Relaxed surfaces of P2In2Se3S5 (P21)

Miller indices refer to the conventional cell with roughly a = 5.6 Å, b = 9.2 Å, c = 11.3 Å, beta = 89.2°. A slab's termination, or an adsorbate's site, needn't be the most stable one. Unless it was free, the lattice is the bulk crystal's, which may come from another functional.

A (001) slab (4 In, 4 P, 10 S and 6 Se atoms), relaxed in r2SCAN+rVV10:
24
Lattice="5.5905 0 0 0 9.2364 0 0 0 25.7009" pbc="T T F"
S 0.506 1.178 7.036
S 3.016 8.187 7.124
P 1.743 9.191 8.15
In 4.75 1.445 9.085
Se 0.128 8.034 9.345
S 2.471 1.083 9.779
S 3.205 5.698 9.991
Se 0.243 3.5 10.238
In 1.519 7.037 11.32
P 4.312 4.654 11.358
Se 2.89 3.442 12.54
S 5.392 5.791 12.683
S 0.515 1.173 13.018
Se 3.018 8.06 13.161
P 1.595 0.036 14.342
In 4.389 2.419 14.381
Se 0.074 8.118 15.463
S 2.702 1.08 15.71
S 3.436 5.701 15.922
Se 0.189 3.416 16.356
In 1.157 6.064 16.616
P 4.164 4.573 17.551
S 2.891 3.569 18.577
S 5.401 5.796 18.665

A (001) slab (4 In, 4 P, 10 S and 6 Se atoms), relaxed in r2SCAN+rVV10:
24
Lattice="5.5905 0 0 0 9.2364 0 0 0 25.5121" pbc="T T F"
S 0.445 1.213 7.011
Se 2.989 8.106 6.958
P 1.666 9.198 8.109
In 4.688 1.488 9.059
Se 0.044 8.062 9.323
S 2.412 1.075 9.742
S 3.132 5.734 10.01
Se 0.169 3.543 10.217
In 1.414 7.051 11.305
P 4.233 4.666 11.366
S 2.934 3.526 12.461
S 5.312 5.809 12.689
S 0.437 1.191 12.823
S 2.815 8.144 13.051
P 1.516 0.048 14.146
In 4.335 2.433 14.207
Se 5.58 8.161 15.295
S 2.617 1.116 15.502
S 3.337 5.693 15.77
Se 0.115 3.444 16.189
In 1.061 6.107 16.453
P 4.083 4.58 17.404
S 5.304 5.831 18.501
Se 2.76 3.488 18.554

A (100) slab (8 In, 8 P, 20 S and 12 Se atoms), relaxed in r2SCAN+rVV10:
48
Lattice="9.2364 0 0 0 11.3306 0 0 0 25.6941" pbc="T T F"
Se 7.898 2.574 7.049
Se 7.928 8.19 7.044
S 1.172 0.163 7.366
S 1.108 5.7 7.402
P 0.027 1.354 8.344
P 0.007 6.938 8.366
In 7.602 3.947 9.176
In 7.569 9.533 9.172
S 0.904 2.889 9.532
S 0.936 8.469 9.506
S 8.026 6.191 9.923
Se 3.399 11.144 9.861
Se 7.992 0.513 10.033
S 3.455 5.508 10.029
S 5.606 3.032 10.383
S 5.583 8.58 10.367
In 2.115 1.548 11.327
In 2.11 7.178 11.342
P 4.547 4.462 11.415
P 4.566 10.039 11.39
S 5.646 0.054 12.486
S 5.617 5.797 12.535
Se 3.285 3.318 12.828
Se 3.261 8.97 12.825
Se 7.879 2.674 12.869
Se 7.903 8.326 12.866
S 1.028 0.259 13.208
S 0.999 5.846 13.159
P 9.184 1.604 14.304
P 9.166 7.182 14.279
In 6.729 4.465 14.353
In 6.733 10.095 14.368
S 0.965 3.063 15.327
S 0.988 8.611 15.311
S 8.073 6.135 15.665
Se 3.374 11.13 15.662
Se 8.017 0.499 15.833
S 3.407 5.452 15.771
S 5.555 3.174 16.188
S 5.522 8.754 16.162
In 2.951 2.111 16.522
In 2.984 7.696 16.518
P 4.625 4.705 17.328
P 4.645 10.289 17.35
S 5.791 0.15 18.328
S 5.726 5.943 18.292
Se 3.31 3.454 18.65
Se 3.28 9.07 18.645

A (12-2) slab (16 In, 16 P, 40 S and 24 Se atoms), relaxed in r2SCAN+rVV10 with the first 32 atoms held:
96
Lattice="14.5025 0 0 5.7603 13.4354 0 0 0 26.3761" pbc="T T F"
In 4.12 2.551 12.35
In 9.22 5.949 12.321
P 5.618 5.956 12.343
In 14.271 9.337 12.316
P 10.664 9.357 12.337
In 19.347 12.718 12.263
P 15.727 12.753 12.297
P 15.042 2.55 12.367
S 9.801 1.276 12.84
S 13.301 1.65 12.93
S 14.895 4.503 12.937
S 5.453 7.914 12.89
S 10.494 11.313 12.884
Se 3.731 5.018 12.961
Se 8.794 8.398 12.975
Se 13.872 11.791 12.97
S 17.257 11.7 13.139
S 2.054 1.469 13.201
Se 11.133 4.479 13.211
S 7.136 4.877 13.172
Se 16.187 7.856 13.182
S 12.181 8.279 13.17
Se 6.726 11.223 13.175
S 5.976 1.206 13.286
P 5.656 1.231 15.299
In 9.276 1.197 15.265
In 4.91 7.862 15.323
P 15.811 7.87 15.346
P 6.353 11.27 15.339
In 9.961 11.25 15.319
P 10.732 4.464 15.37
In 14.312 4.465 15.352
Se 16.416 7.316 7.449
Se 6.302 0.501 7.518
Se 11.415 3.913 7.466
S 7.051 10.826 7.594
Se 18.359 10.019 9.212
In 3.885 7.425 9.338
P 5.911 10.807 9.298
P 5.148 0.593 9.408
Se 8.21 3.224 9.408
P 10.281 3.971 9.368
In 13.346 4.04 9.376
P 15.303 7.401 9.361
In 8.936 10.831 9.403
S 8.992 13.314 9.401
In 8.213 0.634 9.452
Se 13.241 6.632 9.458
S 5.575 12.781 9.843
S 4.861 2.582 9.92
S 9.972 5.96 9.881
S 15.006 9.387 9.875
Se 5.966 6.03 10.123
Se 11.003 9.409 10.114
Se 15.426 2.661 10.157
S 15.989 12.778 10.239
S 16.517 6.374 10.642
S 7.042 9.745 10.626
S 11.483 2.95 10.656
S 12.096 13.04 10.735
S 5.561 3.197 15.917
S 8.967 3.583 15.91
Se 3.778 0.283 15.96
S 10.657 6.411 16.05
Se 13.904 6.94 15.956
S 15.705 9.828 16.005
Se 4.46 10.326 15.962
S 6.256 13.23 15.988
S 7.17 0.185 16.179
S 12.233 3.365 16.216
S 17.314 6.794 16.216
S 7.857 10.194 16.208
Se 6.615 6.282 16.43
Se 16.697 13.035 16.431
S 1.493 3.027 16.509
Se 11.643 9.651 16.451
In 3.947 3.352 17.757
In 14.07 10.036 17.841
In 19.127 13.423 17.828
In 9.013 6.595 17.876
P 15.537 3.109 18.623
P 6.073 6.279 18.696
P 11.14 9.713 18.732
P 16.189 13.14 18.705
S 4.239 5.426 19.04
Se 13.594 2.167 19.135
Se 14.217 12.226 19.15
S 2.613 1.873 19.208
S 7.64 5.002 19.207
Se 9.174 8.785 19.18
S 15.479 4.923 19.289
S 12.734 8.482 19.26
S 17.768 11.897 19.255
S 10.391 1.519 19.385
S 11.08 11.52 19.431
S 6.052 8.059 19.461

A (10-1) slab (12 In, 12 P, 30 S and 18 Se atoms), relaxed in r2SCAN+rVV10:
72
Lattice="9.2364 0 0 0 12.7046 0 0 0 28.9541" pbc="T T F"
S 1.041 0.016 6.964
S 3.42 6.54 7.018
Se 4.178 10.822 7.229
P 9.217 1.378 7.755
S 0.628 3.249 8.04
S 5.731 4.263 7.96
Se 8.21 9.735 8.094
In 3.39 8.695 8.321
Se 7.161 1.264 8.373
P 4.593 5.721 8.497
In 6.295 11.42 8.576
S 5.606 7.515 9.132
Se 3.523 0.926 9.391
S 1.371 7.987 9.677
In 2.32 3.134 10.011
P 0.092 9.553 9.986
Se 3.399 5.403 10.392
S 1.054 11.304 10.412
Se 8.006 4.811 10.664
S 5.708 11.54 11.028
P 4.636 0.566 11.275
In 6.867 7.048 11.266
S 5.697 2.277 11.633
S 8.158 9.152 11.634
S 1.007 2.714 12.126
S 3.436 8.639 12.155
P 9.197 4.439 12.5
In 2.202 10.77 12.585
S 1.044 6.135 12.89
Se 3.396 0.3 13.085
Se 8.067 12.383 13.295
S 5.698 6.643 13.431
P 4.59 8.325 13.823
In 6.803 1.871 13.855
S 5.655 10.026 14.21
Se 8.042 4.086 14.353
Se 3.423 3.503 14.601
S 1.037 10.268 14.744
In 2.185 5.718 15.099
P 9.208 11.969 15.131
S 1.08 0.947 15.523
Se 3.448 7.91 15.659
Se 8.014 7.289 15.869
S 5.663 1.455 16.064
In 6.821 9.524 16.369
P 4.579 3.15 16.454
S 5.625 4.875 16.828
S 8.054 11.655 16.799
S 1.079 5.312 17.321
S 3.54 11.142 17.32
In 2.249 0.541 17.688
P 0.018 7.023 17.679
S 1.09 8.754 17.927
Se 3.388 2.779 18.29
S 5.672 8.99 18.543
Se 8.017 2.186 18.562
In 6.938 4.455 18.944
P 4.71 10.741 18.968
S 5.989 12.307 19.277
Se 8.141 6.663 19.564
S 0.988 0.074 19.822
In 1.677 8.874 20.378
P 9.211 1.869 20.457
Se 2.543 6.326 20.581
In 8.009 11.599 20.633
S 5.246 4.34 20.915
Se 3.592 10.559 20.86
S 1.112 3.326 20.995
P 4.599 6.211 21.199
Se 8.796 9.472 21.725
S 8.038 1.049 21.936
S 5.659 7.573 21.99

A (101) slab (12 In, 12 P, 30 S and 18 Se atoms), relaxed in r2SCAN+rVV10:
72
Lattice="9.2364 0 0 0 12.5644 0 0 0 29.621" pbc="T T F"
S 3.221 3.32 7.149
S 0.441 5.767 7.405
S 0.515 9.524 7.421
Se 3.949 12.503 7.94
Se 7.997 12.358 8.14
P 4.23 1.948 8.178
In 8.424 7.492 8.513
S 5.968 6.376 8.565
In 1.936 4.694 8.956
P 9.111 10.629 8.989
Se 3.54 8.694 9.311
S 5.588 2.771 9.397
S 1.071 2.522 9.945
P 4.781 7.037 10.08
Se 7.818 9.29 10.214
S 1.254 11.509 10.245
In 6.885 0.754 10.254
Se 7.982 4.817 10.735
Se 3.475 5.416 10.889
S 5.629 11.439 11.314
In 2.332 9.59 11.449
P 9.234 3.165 11.55
S 5.665 7.735 11.812
S 3.432 1.141 12.134
S 8.122 1.609 12.267
S 1.108 7.68 12.599
In 6.905 5.831 12.871
P 4.57 12.183 12.897
S 1.041 3.977 13.113
Se 8.078 10.135 13.392
Se 3.414 10.464 13.648
S 5.664 3.878 13.825
In 2.246 2.038 14.129
P 0.029 8.446 14.169
S 5.62 0.373 14.484
Se 3.442 6.267 14.639
Se 8.06 6.777 14.982
S 1.002 0.106 15.137
P 4.647 4.598 15.452
In 6.864 11.006 15.492
S 1.046 9.166 15.796
Se 8.032 2.58 15.973
Se 3.46 2.909 16.229
S 5.659 9.067 16.508
P 9.188 0.861 16.724
In 2.287 7.213 16.75
S 5.726 5.364 17.022
S 3.504 11.435 17.354
S 8.05 11.903 17.487
S 1.046 5.309 17.809
P 4.616 9.879 18.071
In 6.95 3.454 18.172
S 1.011 1.605 18.307
Se 8.093 7.628 18.732
Se 3.364 8.227 18.886
S 5.872 1.534 19.376
Se 3.2 3.754 19.407
In 2.267 12.29 19.367
P 0.163 6.007 19.541
S 5.689 10.522 19.676
S 0.97 10.273 20.224
Se 8.158 4.35 20.31
P 4.493 2.415 20.632
In 6.554 8.35 20.665
In 3.806 5.552 21.108
S 1.35 6.668 21.056
P 8.848 11.096 21.443
Se 3.379 0.686 21.481
Se 8.568 0.54 21.681
S 5.133 3.52 22.2
S 5.059 7.277 22.216
S 7.839 9.724 22.472

A (100) slab (8 In, 8 P, 20 S and 12 Se atoms), relaxed in r2SCAN+rVV10:
48
Lattice="9.2364 0 0 0 11.3306 0 0 0 25.6955" pbc="T T F"
Se 3.314 11.066 6.998
S 3.361 5.341 7.215
S 5.762 8.582 7.325
S 5.802 3.037 7.357
P 4.643 9.803 8.295
P 4.658 4.202 8.366
In 2.953 1.043 9.155
In 2.942 6.65 9.242
S 5.546 11.326 9.473
S 5.541 5.73 9.565
Se 8.029 2.636 9.881
Se 8.051 8.258 9.878
Se 3.336 9.003 9.983
Se 3.437 3.319 10.074
S 0.992 0.091 10.4
S 0.974 5.668 10.405
In 6.755 4.389 11.329
In 6.736 10.012 11.293
P 9.194 1.543 11.42
P 9.171 7.122 11.417
S 1.045 8.455 12.499
S 1.019 2.875 12.55
S 7.952 6.103 12.717
Se 7.889 0.437 12.825
Se 3.271 11.128 12.871
S 3.333 5.462 12.978
S 5.637 8.69 13.145
S 5.663 3.11 13.196
P 4.553 4.443 14.278
P 4.576 10.022 14.276
In 2.118 1.553 14.403
In 2.137 7.176 14.366
S 5.61 0.143 15.296
S 5.593 5.897 15.29
Se 8.055 8.246 15.621
Se 7.955 2.562 15.713
Se 3.433 3.307 15.818
Se 3.41 8.929 15.814
S 0.922 5.835 16.131
S 0.928 0.239 16.223
In 7.56 4.915 16.454
In 7.571 10.523 16.541
P 0.04 7.363 17.33
P 0.025 1.762 17.401
S 1.184 8.529 18.338
S 1.144 2.983 18.371
S 7.979 6.224 18.481
Se 7.932 0.499 18.697

A (001) slab (8 In, 8 P, 20 S and 12 Se atoms), relaxed in r2SCAN+rVV10 with the first 28 atoms held:
48
Lattice="5.5905 0 0 0 9.2364 0 0 0 37.0304" pbc="T T F"
Se 2.862 3.448 12.566
S 5.409 5.682 12.772
S 0.498 1.064 12.929
Se 3.045 8.066 13.135
P 1.589 0.003 14.286
In 4.38 2.279 14.28
Se 0.123 8.049 15.409
S 2.683 1.061 15.641
S 3.329 5.694 15.831
Se 0.29 3.467 15.998
P 4.417 4.608 17.171
In 1.596 6.878 17.161
S 3.081 3.493 18.232
S 0.559 1.049 18.499
S 5.507 5.667 18.531
S 2.985 8.111 18.798
In 4.47 2.259 19.87
P 1.649 9.227 19.859
Se 0.186 8.085 21.032
S 2.736 1.076 21.2
S 3.383 5.679 21.389
Se 0.352 3.431 21.621
P 4.477 4.621 22.744
In 1.685 6.897 22.75
Se 3.02 3.448 23.896
S 5.568 5.682 24.101
S 0.656 1.064 24.259
Se 3.204 8.066 24.464
S 0.503 1.094 7.055
S 3.014 8.113 7.175
P 1.742 9.127 8.191
In 4.744 1.401 9.091
Se 0.127 7.987 9.4
S 2.468 1.056 9.794
S 3.225 5.689 10.036
Se 0.229 3.456 10.257
P 4.314 4.617 11.396
In 1.496 6.954 11.38
P 1.752 -0.001 25.635
In 4.57 2.336 25.651
Se 0.246 8.075 26.774
S 2.841 1.071 26.994
S 3.598 5.674 27.236
Se 0.348 3.369 27.631
In 1.322 6.019 27.939
P 4.324 4.508 28.839
S 3.052 3.495 29.855
S 5.563 5.713 29.975

A (100) slab (12 In, 12 P, 30 S and 18 Se atoms), relaxed in r2SCAN+rVV10 with the first 32 atoms held:
72
Lattice="9.2364 0 0 0 11.3306 0 0 0 31.2855" pbc="T T F"
S 1.061 2.904 12.538
S 1.076 8.463 12.514
S 8.111 6.065 12.796
Se 3.448 11.162 12.76
Se 8.066 0.403 12.936
S 3.493 5.5 12.9
S 5.694 3.102 13.182
S 5.679 8.661 13.157
P 4.621 10.031 14.232
In 2.279 1.567 14.254
P 4.608 4.458 14.251
In 2.259 7.157 14.265
S 5.682 0.073 15.304
S 5.667 5.833 15.321
Se 8.049 2.714 15.572
Se 8.085 8.337 15.556
Se 3.467 3.306 15.73
Se 3.431 8.929 15.713
S 1.064 0.24 15.981
S 1.049 5.81 15.964
In 6.878 4.486 17.02
P 9.227 7.185 17.035
In 6.897 10.076 17.031
P 0.003 1.612 17.053
S 1.061 2.982 18.128
S 1.076 8.541 18.104
Se 3.448 11.24 18.35
S 8.111 6.143 18.386
Se 8.066 0.481 18.526
S 3.493 5.578 18.49
S 5.679 8.739 18.747
S 5.694 3.18 18.772
Se 3.436 11.055 7.011
S 3.472 5.33 7.212
S 5.893 3.018 7.389
S 5.85 8.563 7.366
P 4.739 9.79 8.337
P 4.747 4.189 8.389
In 3.017 1.043 9.141
In 3.012 6.65 9.216
S 5.633 11.309 9.521
S 5.62 5.717 9.591
Se 8.041 2.6 9.927
Se 8.074 8.236 9.924
Se 3.389 8.992 9.989
Se 3.486 3.315 10.071
S 1.054 0.098 10.396
S 1.044 5.677 10.395
P 0.016 1.532 11.444
In 6.854 4.413 11.379
P 9.234 7.11 11.434
In 6.842 10.032 11.373
P 4.634 10.111 19.842
In 2.224 1.611 19.913
P 4.615 4.534 19.852
In 2.236 7.23 19.906
S 5.673 0.215 20.89
S 5.662 5.966 20.89
Se 8.105 8.329 21.215
Se 8.007 2.651 21.297
Se 3.456 3.407 21.362
Se 3.423 9.043 21.358
S 1.002 5.926 21.694
S 1.015 0.334 21.764
In 7.63 4.993 22.07
In 7.635 10.6 22.144
P 0.121 1.853 22.949
P 0.129 7.454 22.896
S 1.232 3.081 23.919
S 1.275 8.626 23.896
S 8.09 6.314 24.073
Se 8.055 0.589 24.274

A (100) slab (12 In, 12 P, 30 S and 18 Se atoms), relaxed in r2SCAN+rVV10 with the first 32 atoms held:
72
Lattice="9.2364 0 0 0 11.3306 0 0 0 31.284" pbc="T T F"
S 5.682 0.073 12.509
S 5.667 5.833 12.526
Se 8.049 2.714 12.776
Se 8.085 8.337 12.76
Se 3.467 3.306 12.934
Se 3.431 8.929 12.918
S 1.064 0.24 13.185
S 1.049 5.81 13.168
In 6.878 4.486 14.224
P 9.227 7.185 14.239
In 6.897 10.076 14.235
P 0.003 1.612 14.257
S 1.061 2.982 15.332
S 1.076 8.541 15.308
S 8.111 6.143 15.59
Se 3.448 11.24 15.554
Se 8.066 0.481 15.73
S 3.493 5.578 15.694
S 5.694 3.18 15.976
S 5.679 8.739 15.952
In 2.279 1.645 17.049
P 4.608 4.536 17.045
P 4.621 10.109 17.027
In 2.259 7.235 17.06
S 5.682 0.151 18.099
S 5.667 5.911 18.116
Se 8.085 8.416 18.35
Se 8.049 2.792 18.366
Se 3.467 3.384 18.524
Se 3.431 9.007 18.508
S 1.064 0.318 18.775
S 1.049 5.889 18.758
Se 8.059 8.189 7.047
Se 8.025 2.579 7.058
S 1.26 0.146 7.408
S 1.215 5.697 7.44
P 0.12 1.35 8.379
P 0.114 6.94 8.399
In 7.634 9.544 9.146
In 7.686 3.955 9.17
S 1.032 8.467 9.548
S 0.995 2.882 9.572
S 8.096 6.196 9.926
Se 3.429 11.133 9.915
Se 8.041 0.513 10.034
S 3.477 5.477 10.071
S 5.684 3.049 10.384
S 5.655 8.6 10.364
In 2.236 1.591 11.399
P 4.617 4.462 11.436
In 2.21 7.194 11.406
P 4.628 10.035 11.418
P 9.235 7.26 19.848
P 0.01 1.687 19.866
In 6.828 4.527 19.878
In 6.854 10.13 19.885
S 1.037 3.122 20.92
S 1.065 8.672 20.9
S 8.095 6.245 21.213
Se 3.422 11.209 21.25
Se 8.047 0.588 21.369
S 3.478 5.525 21.358
S 5.651 3.255 21.736
S 5.613 8.84 21.712
In 3.016 2.177 22.138
In 3.068 7.766 22.114
P 4.733 4.782 22.885
P 4.739 10.372 22.905
S 5.833 6.024 23.844
S 5.878 0.244 23.876
Se 3.44 3.532 24.237
Se 3.407 9.142 24.226

A (10-1) slab (20 In, 20 P, 50 S and 30 Se atoms), relaxed in r2SCAN+rVV10 with the first 48 atoms held:
120
Lattice="9.2364 0 0 0 12.7046 0 0 0 38.9249" pbc="T T F"
Se 3.448 3.499 14.524
S 1.049 10.278 14.771
In 2.279 5.715 15.103
P 9.227 11.984 15.127
S 1.076 0.967 15.491
Se 3.467 7.926 15.662
Se 8.049 7.325 15.781
S 5.679 1.428 15.981
P 4.621 3.132 16.344
In 6.878 9.554 16.301
S 5.682 4.836 16.703
S 8.111 11.642 16.799
S 3.493 11.181 17.141
S 1.064 5.283 17.237
In 2.259 0.565 17.638
P 0.003 6.987 17.596
S 1.061 8.691 17.958
Se 3.431 2.793 18.159
Se 8.085 2.193 18.277
S 5.694 9.152 18.449
In 6.897 4.404 18.837
P 4.608 10.84 18.812
S 5.667 12.545 19.169
Se 8.066 6.619 19.416
Se 3.448 6.029 19.509
S 1.049 0.103 19.756
P 9.227 1.809 20.112
In 2.279 8.245 20.088
S 1.076 3.497 20.476
Se 3.467 10.456 20.648
Se 8.049 9.855 20.766
S 5.679 3.958 20.967
P 4.621 5.661 21.329
In 6.878 12.083 21.287
S 5.682 7.365 21.688
S 8.111 1.467 21.784
S 3.493 1.006 22.126
S 1.064 7.813 22.222
In 2.259 3.095 22.623
P 0.003 9.517 22.581
S 1.061 11.22 22.944
Se 3.431 5.323 23.144
Se 8.085 4.722 23.263
S 5.694 11.682 23.434
P 4.608 0.665 23.798
In 6.897 6.933 23.822
S 5.667 2.37 24.154
Se 8.066 9.149 24.401
S 3.441 6.527 7.001
S 1.055 12.692 6.951
Se 4.192 10.798 7.203
P 9.227 1.355 7.727
S 5.759 4.258 7.941
S 0.636 3.225 8.015
Se 8.23 9.711 8.082
Se 7.166 1.243 8.328
In 3.401 8.679 8.307
P 4.614 5.708 8.48
In 6.311 11.398 8.545
S 5.618 7.506 9.124
Se 3.536 0.904 9.356
S 1.387 7.968 9.668
In 2.34 3.114 9.979
P 0.109 9.535 9.976
Se 3.417 5.383 10.371
S 1.07 11.286 10.402
Se 8.047 4.816 10.645
S 5.725 11.521 10.997
P 4.651 0.545 11.241
In 6.883 7.036 11.254
S 5.714 2.26 11.582
S 8.175 9.138 11.625
S 1.025 2.697 12.092
S 3.429 8.628 12.155
P 0.005 4.435 12.48
In 2.197 10.76 12.591
S 1.102 6.115 12.887
Se 3.415 0.288 13.056
Se 8.084 12.354 13.279
S 5.695 6.633 13.413
In 6.846 1.863 13.787
P 4.603 8.324 13.809
S 5.678 10.026 14.157
Se 8.059 4.083 14.316
Se 3.441 8.566 24.609
S 1.06 2.623 24.768
P 9.221 4.325 25.116
In 2.228 10.785 25.138
S 1.077 6.016 25.512
Se 3.466 0.295 25.646
Se 8.033 12.36 25.869
S 5.721 6.534 26.038
In 6.815 1.889 26.334
P 4.623 8.214 26.445
S 8.047 4.02 26.77
S 5.643 9.952 26.832
S 3.557 3.51 27.3
S 1.096 10.389 27.343
In 2.265 5.613 27.67
P 0.032 12.103 27.684
S 1.107 1.127 27.928
Se 3.429 7.833 28.28
S 5.688 1.363 28.523
Se 8.035 7.265 28.554
P 4.728 3.113 28.949
In 6.958 9.534 28.946
S 6.005 4.681 29.257
Se 8.154 11.745 29.569
S 1 5.142 29.8
In 1.692 1.251 30.38
P 9.233 6.94 30.445
In 8.019 3.97 30.618
Se 2.548 11.406 30.597
Se 3.611 2.937 30.843
S 5.254 9.423 30.91
S 1.141 8.391 30.984
P 4.609 11.293 31.198
Se 8.81 1.851 31.722
S 8.059 6.122 31.924
S 5.673 12.661 31.974

A (101) slab (16 In, 16 P, 40 S and 24 Se atoms), relaxed in r2SCAN+rVV10 with the first 34 atoms held:
96
Lattice="9.2364 0 0 0 12.5644 0 0 0 34.662" pbc="T T F"
S 5.679 3.888 13.848
In 2.259 2.048 14.171
P 0.003 8.407 14.201
S 5.667 0.393 14.528
Se 3.448 6.305 14.605
Se 8.066 6.739 15.016
S 1.049 0.087 15.093
P 4.621 4.637 15.42
In 6.878 10.996 15.45
S 1.061 9.156 15.773
Se 8.085 2.532 15.852
Se 3.431 2.991 16.256
S 5.694 9.047 16.438
P 9.227 0.842 16.664
In 2.279 7.194 16.715
S 5.682 5.389 16.991
S 3.493 11.32 17.252
S 8.111 11.872 17.41
S 1.064 5.238 17.671
In 6.897 3.433 17.947
P 4.608 9.785 17.998
S 1.076 1.58 18.224
Se 8.049 7.636 18.406
Se 3.467 8.095 18.81
S 5.679 1.471 18.889
P 0.003 5.99 19.242
In 2.259 12.196 19.212
Se 3.448 3.888 19.646
S 5.667 10.54 19.569
Se 8.066 4.322 20.057
S 1.049 10.234 20.134
P 4.621 2.22 20.461
In 6.878 8.579 20.491
S 1.061 6.739 20.814
S 3.234 3.322 7.156
S 0.456 5.776 7.408
S 0.541 9.538 7.43
Se 3.962 12.51 7.975
Se 8.023 12.377 8.143
P 4.245 1.957 8.191
In 8.437 7.504 8.509
S 5.977 6.386 8.571
In 1.95 4.703 8.961
P 9.125 10.64 8.994
Se 3.547 8.707 9.341
S 5.611 2.785 9.399
S 1.088 2.528 9.947
P 4.792 7.043 10.088
Se 7.809 9.306 10.196
In 6.906 0.768 10.256
S 1.258 11.509 10.27
Se 8.004 4.824 10.744
Se 3.49 5.419 10.896
S 5.662 11.465 11.35
In 2.323 9.584 11.484
P 0.023 3.171 11.556
S 5.682 7.74 11.82
S 3.483 1.188 12.178
S 8.143 1.617 12.269
S 1.083 7.666 12.608
In 6.919 5.836 12.874
P 4.603 12.216 12.932
S 1.073 3.983 13.113
Se 8.064 10.079 13.372
Se 3.437 10.488 13.662
Se 8.056 0.139 21
Se 3.446 0.548 21.29
S 5.691 6.644 21.549
P 9.221 10.975 21.73
In 2.301 4.791 21.788
S 5.702 2.961 22.054
S 3.525 9.01 22.393
S 8.101 9.439 22.484
S 1.064 2.887 22.842
P 4.641 7.456 23.106
In 6.941 1.043 23.178
S 1.044 11.727 23.312
Se 8.108 5.208 23.766
Se 3.386 5.803 23.918
In 2.288 9.859 24.406
S 5.876 11.683 24.392
Se 3.191 1.321 24.466
P 0.174 3.584 24.574
S 5.706 8.099 24.715
Se 8.165 1.92 25.321
S 0.993 7.842 25.263
In 6.568 5.924 25.701
P 4.507 12.551 25.668
S 1.359 4.241 26.091
In 3.819 3.123 26.153
P 8.863 8.67 26.47
Se 3.404 10.815 26.519
Se 8.581 10.682 26.687
S 5.16 1.089 27.232
S 5.074 4.851 27.254
S 7.853 7.305 27.506
